Crystal record: CsCa4As3 (P4/mmm)

CsCa4As3 was derived from CsMg4As3 (P4/mmm; itself a constructed crystal) by replacing Mg by Ca.

Method
r2SCAN: meta-GGA DFT (VASP), gave the structure
HSE06: hybrid DFT (VASP), at the r2SCAN geometry
PBEsol: plane-wave DFT (VASP), relaxed for itself
PET-OMAD-S: machine-learned potential, relaxed for itself

Computing times, on virtual CPUs of a shared AMD EPYC server
Method | k-points | One run
r2SCAN (VASP) | 5×5×2 | 3.1 min on 1 CPU
PBEsol (VASP) | 5×5×2 | 96 s on 1 CPU
TPSS (VASP) | 5×5×2 | 5.3 min on 1 CPU
SCAN+rVV10 (VASP) | 5×5×2 | 4.3 min on 2 CPUs
M08-HX (VASP) | 3×3×1 | 4.9 min on 1 CPU
HSE06 (VASP) | 3×3×1 | 3.3 min on 1 CPU
PET-OMAD-S | n/a | under 1 s on 1 CPU
One run is the wall time to compute the 8-atom cell from scratch, at fixed geometry with those k-points, plus any analysis of its bands, orbitals and charges, which differs between methods.

Structure
The crystal is tetragonal (P4/mmm). Its primitive cell in extended XYZ format, in Å:
8
Lattice="5.075 0 0 0 5.075 0 0 0 11.309" pbc="T T T"
Ca 0 2.538 3.846
Ca 0 2.538 7.463
Ca 2.538 0 3.846
Ca 2.538 0 7.463
As 0 0 5.654
As 2.538 2.538 2.524
As 2.538 2.538 8.785
Cs 0 0 0

Stability
At 0 K, r2SCAN finds a vibration that is very soft or unstable.

Properties
Property | r2SCAN | HSE06 | PBEsol | PET-OMAD-S
Band gap (eV) | 0.89 | 1.16 | 0.42 | n/a
Formation energy (eV/atom) | −1.127 | n/a | −0.913 | −0.925
Volume per atom (Å³) | 36.41 | n/a | 34.99 | 34.51
Harmonic-mean electron mass (m_e) | 0.460 | n/a | 0.346 | n/a
Harmonic-mean hole mass (m_e) | 0.50 | n/a | 0.39 | n/a
Highest TO phonon at Γ (cm⁻¹) | 244 | n/a | 241 | 238

In r2SCAN the gap is indirect; the valence edge is mainly As p; the conduction edge is mainly Ca d and As s. M08-HX typically makes a semiconductor's gap 2.1 eV too wide. The hybrid M08-HX in the program VASP disagrees on the band gap, giving 3.02 eV.